Computed properties of Pt6AuBi (Fm-3m)

Pt6AuBi was built from Pt6CuSb (Fm-3m; itself a constructed crystal) by replacing Cu by Au, then replacing Sb by Bi.

How was it computed?
The geometry is from r2SCAN (our DFT code, 500 eV cutoff) under symmetry constraints. Values from the hybrid HSE06 (our DFT code), PBEsol (our DFT code) and the machine-learned potential PET-OMat-S follow a separate relaxation.

Computing times, on virtual CPUs of a shared AMD EPYC server
Method | k-points | One run
r2SCAN (our DFT code) | 9×9×9 | 43 s on 1 CPU
r2SCAN (VASP) | 9×9×9 | not given
PBEsol (our DFT code) | 9×9×9 | 29 s on 1 CPU
SCAN (VASP) | 9×9×9 | not given
SCAN+rVV10 (VASP) | 9×9×9 | not given
HSE06 (our DFT code) | 7×7×7 | 29 s on 8 CPUs
HISS (our DFT code) | 7×7×7 | 30 s on 8 CPUs
PET-OMat-S | n/a | under 1 s on 1 CPU
One run is the wall time to compute the 8-atom cell from scratch, at fixed geometry with those k-points, plus any analysis of its bands, orbitals and charges, which differs between methods.

HSE06 tends to make a metal's bands too wide and its moments too large, so a GGA is often nearer to measurement. The density of states is a broadened average over interpolated bands, and can be 20% or more from the value at the Fermi level itself.

What does the calculation predict?
Formation energy (eV/atom): r2SCAN gives 0.011, HSE06 gives −0.080, PBEsol gives 0.009, PET-OMat-S gives −0.007
Volume per atom (Å³): r2SCAN gives 16.63, HSE06 gives 16.46, PBEsol gives 16.32, PET-OMat-S gives 16.97
Bulk modulus (GPa): HSE06 gives 213, PBEsol gives 224, PET-OMat-S gives 183
Density of states at E_F (states/eV per atom): r2SCAN gives 0.82, HSE06 gives 0.59, PBEsol gives 0.85
Shear modulus (GPa): PBEsol gives 42, PET-OMat-S gives 24
Debye temperature from elasticity (K): PBEsol gives 192, PET-OMat-S gives 148

It has no band gap in r2SCAN, and the states at the Fermi level are mainly Pt d. It has none in HSE06 or HISS either.

What is known of its stability?
At 0 K, r2SCAN finds no imaginary vibration at the zone centre.

Where are the atoms?
The crystal is cubic (Fm-3m). Its primitive cell in extended XYZ format, in Å:
8
Lattice="0 4.0521 4.0521 4.0521 0 4.0521 4.0521 4.0521 0" pbc="T T T"
Au 0 0 0
Bi 4.052 4.052 4.052
Pt 0 2.026 2.026
Pt 2.026 4.052 2.026
Pt 4.052 2.026 2.026
Pt 2.026 0 2.026
Pt 2.026 2.026 4.052
Pt 2.026 2.026 0